Relaxed structures from a DFT study of the aqueous equilibrium [GeF2(OH)2(H2O)2] ⇌ [GeF2(OH)3]⁻ + H2O + H⁺

They can include metastable forms and fragments. Learned potentials proposed many of the starting structures.

A dissolved species (2 F, 1 Ge, 4 H and 3 O atoms, singlet), relaxed in B3LYP-D4 in a continuum of water:
10
pbc="F F F"
Ge -0.289 0.309 0.166
F -1.664 1.29 0.814
F 0.841 1.667 0.258
O -0.201 -0.855 1.501
O -0.993 -0.013 -1.428
O 1.299 -0.799 -0.582
H -0.854 -0.635 2.186
H -1.86 0.419 -1.507
H 2.057 -0.901 0.021
H 1.663 -0.483 -1.429

A dissolved species (2 F, 1 Ge, 2 H and 2 O atoms, singlet), relaxed in B3LYP-D4 in a continuum of water:
7
pbc="F F F"
Ge 0.174 0.164 -0.321
F 0.651 1.824 -0.564
F 0.631 -0.62 -1.811
O -1.564 0.237 -0.139
O 1.157 -0.617 0.896
H -1.952 -0.614 0.134
H 0.902 -0.374 1.804

A dissolved species (2 F, 1 Ge, 6 H and 4 O atoms, singlet), relaxed in B3LYP-D4 in a continuum of water:
13
pbc="F F F"
Ge -0.157 0.079 0.172
F 1.027 -0.518 -1.112
F -1.32 0.666 1.438
O 0.26 1.808 -0.202
O -0.616 -1.629 0.589
O 1.327 0.029 1.596
O -1.673 0.145 -1.217
H 1.697 -0.856 1.769
H -0.117 -2.243 0.028
H 0.92 1.834 -0.911
H -1.896 -0.711 -1.624
H -1.534 0.776 -1.946
H 2.081 0.62 1.421

A dissolved species (2 F, 1 Ge, 4 H and 3 O atoms, singlet), relaxed in B3LYP-D4 in a continuum of water:
10
pbc="F F F"
Ge -0.258 0.409 0.091
F -1.705 1.371 0.594
F 0.819 1.804 0.211
O -0.23 -0.689 1.484
O -0.851 -0.038 -1.519
O 1.462 -0.559 -0.55
H -0.959 -0.48 2.093
H -1.765 0.271 -1.641
H 1.317 -1.464 -0.88
H 2.17 -0.624 0.116

A dissolved species (2 F, 1 Ge, 6 H and 4 O atoms, singlet), relaxed in B3LYP-D4 in a continuum of water:
13
pbc="F F F"
Ge -0.019 -0.628 -0.258
F 0.821 -1.399 -1.669
F -0.918 -2.129 0.222
O -1.347 0.113 -1.247
O 1.324 -0.854 0.94
O -1.014 0.401 1.281
O 1.049 1.142 -0.65
H -1.249 -0.163 -2.172
H 1.208 -1.703 1.395
H -1.593 1.125 0.985
H -0.422 0.772 1.959
H 1.671 1.407 0.051
H 0.488 1.915 -0.836

A dissolved species (2 F, 1 Ge, 6 H and 4 O atoms, singlet), relaxed in B3LYP-D4 in a continuum of water:
13
pbc="F F F"
Ge -0.052 -0.3 0.631
F -1.094 -0.62 2.067
F 0.68 1.168 1.407
O -0.98 -1.289 -0.58
O 1.245 -1.468 1.125
O 1.118 0.369 -0.998
O -1.459 1.146 0.048
H -0.586 -2.174 -0.629
H 1.987 -1.456 0.502
H 0.687 0.264 -1.864
H 1.408 1.296 -0.938
H -1.836 1.005 -0.838
H -1.12 2.058 0.068

A dissolved species with 12 outer waters (2 F, 1 Ge, 28 H and 15 O atoms, singlet), relaxed in B3LYP-D4 in a continuum of water:
46
pbc="F F F"
Ge 0.966 -0.04 0.852
F -0.538 0.869 1.374
F 1.939 1.02 1.888
O 0.399 -1.618 1.424
O 0.88 0.428 -0.86
O 2.722 -0.953 0.522
H -0.603 -1.694 1.493
H -0.033 0.709 -1.15
H 3.447 -0.421 0.042
H 2.625 -1.831 0.09
O 1.602 -3.452 -0.168
H 0.998 -2.89 0.38
H 1.249 -3.394 -1.07
O -3.326 -0.589 -0.536
H -2.71 -0.067 -1.106
H -4.044 -0.888 -1.114
O -1.547 1.085 -1.794
H -1.545 1.186 -2.758
H -1.882 1.952 -1.423
O -2.192 -4.788 1.087
H -2.63 -5.03 0.257
H -1.272 -5.143 1.002
O -2.2 -2.058 1.531
H -2.619 -1.613 0.761
H -2.23 -3.026 1.336
O -0.589 4.901 0.448
H -0.637 5.781 0.047
H 0.365 4.643 0.391
O -2.536 3.248 -0.581
H -1.821 3.825 -0.217
H -2.868 2.729 0.187
O 4.539 0.498 -0.62
H 4.993 0.049 -1.35
H 3.997 1.211 -1.043
O 0.4 -5.716 0.935
H 0.91 -4.997 0.492
H 0.503 -6.49 0.361
O 2.708 2.309 -1.509
H 1.986 1.643 -1.373
H 2.661 2.571 -2.441
O 2.048 4.173 0.405
H 2.311 3.556 -0.321
H 2.635 4.938 0.313
O -3.25 1.422 1.433
H -3.505 0.719 0.798
H -2.304 1.234 1.587

A dissolved species with 12 outer waters (2 F, 1 Ge, 30 H and 16 O atoms, singlet), relaxed in B3LYP-D4 in a continuum of water:
49
pbc="F F F"
Ge -0.48 -1.123 -0.33
F 0.302 -2.117 -1.69
F -1.422 -2.62 0.234
O -1.842 -0.608 -1.445
O 0.887 -1.495 0.846
O -1.337 -0.061 1.081
O 0.596 0.443 -0.882
H -1.889 -1.217 -2.198
H 1.045 -2.459 0.919
H -2.013 0.697 0.889
H -0.743 0.198 1.828
H 1.116 0.922 -0.157
H 0.183 1.164 -1.436
O 2.132 -4.015 0.753
H 2.411 -4.438 1.579
H 2.876 -3.434 0.508
O -5.182 0.027 1.111
H -4.787 -0.863 0.931
H -5.462 -0.005 2.038
O -2.854 1.846 -2.012
H -2.547 0.915 -1.881
H -2.005 2.318 -2.156
O 0.688 4.067 -0.045
H 1.336 4.771 -0.197
H 1.193 3.333 0.382
O 2.812 -1.786 -2.661
H 2.845 -0.983 -3.202
H 1.871 -1.87 -2.389
O 4.468 1.03 0.65
H 4.219 0.113 0.357
H 4.896 1.437 -0.119
O 3.527 -1.436 0.001
H 3.415 -1.529 -0.973
H 2.602 -1.307 0.318
O 1.885 1.811 0.943
H 1.58 1.409 1.786
H 2.853 1.604 0.868
O -0.212 2.649 -2.161
H 0.134 3.272 -1.467
H 0.278 2.85 -2.973
O -4.12 -2.431 0.499
H -3.142 -2.492 0.425
H -4.366 -3.113 1.142
O -3.092 1.741 0.71
H -3.08 1.915 -0.265
H -3.901 1.19 0.864
O 0.693 0.247 2.855
H 0.928 -0.56 2.33
H 0.704 -0.005 3.79

A dissolved species (2 F, 1 Ge, 3 H and 3 O atoms, charge -1, singlet), relaxed in B3LYP-D4 in a continuum of water:
9
pbc="F F F"
Ge -0.212 -0.06 -0.2
F 1.128 0.327 1.067
F -1.518 -0.437 -1.437
O -1.282 1.197 0.524
O -0.3 -1.762 0.386
O 0.907 0.375 -1.545
H -0.83 1.602 1.281
H 0.346 -1.887 1.099
H 1.762 0.646 -1.174

A dissolved species (2 F, 1 Ge, 3 H and 3 O atoms, charge -1, singlet), relaxed in B3LYP-D4 in a continuum of water:
9
pbc="F F F"
Ge -0.066 0.035 0.066
F -1.305 0.647 1.299
F 1.185 -0.579 -1.179
O 0.424 -1.31 1.162
O 0.77 1.629 0.16
O -1.406 -0.213 -1.114
H -0.1 -1.265 1.977
H 1.54 1.621 -0.431
H -1.042 -0.565 -1.941

A dissolved species with 12 outer waters (2 F, 1 Ge, 27 H and 15 O atoms, charge -1, singlet), relaxed in B3LYP-D4 in a continuum of water:
45
pbc="F F F"
Ge -1.265 0.594 1.272
F 0.148 0.859 2.508
F -2.751 0.415 0.176
O -2.398 1.231 2.52
O -0.913 -1.163 1.179
O -0.483 1.676 0.079
H -1.898 1.483 3.313
H 0.067 -1.296 1.158
H 0.506 1.628 0.151
O 3.856 2.197 2.079
H 4.776 1.918 1.958
H 3.471 1.549 2.721
O 3.215 1.244 -2.465
H 3.213 2.1 -2.918
H 2.467 0.73 -2.875
O -1.605 -2.686 -0.992
H -2.252 -2.146 -1.502
H -1.427 -2.143 -0.184
O 2.207 1.283 0.073
H 2.842 1.678 0.717
H 2.621 1.347 -0.824
O -2.568 -5.178 -0.352
H -2.217 -4.285 -0.59
H -1.99 -5.801 -0.818
O 1.123 -0.178 -3.428
H 1.075 -0.982 -2.853
H 0.361 0.384 -3.149
O -3.38 -0.87 -2.12
H -3.224 -0.33 -1.314
H -4.303 -1.159 -2.054
O 1.786 -1.332 0.661
H 2.004 -0.38 0.477
H 2.467 -1.648 1.273
O 2.532 0.375 3.636
H 2.439 0.598 4.575
H 1.636 0.505 3.252
O 1.038 -2.406 -1.803
H 1.397 -2.089 -0.944
H 0.082 -2.552 -1.612
O -0.942 1.477 -2.597
H -0.793 2.37 -2.94
H -0.818 1.557 -1.617
O -4.181 3.191 1.691
H -3.546 2.508 2.009
H -4.374 3.729 2.473
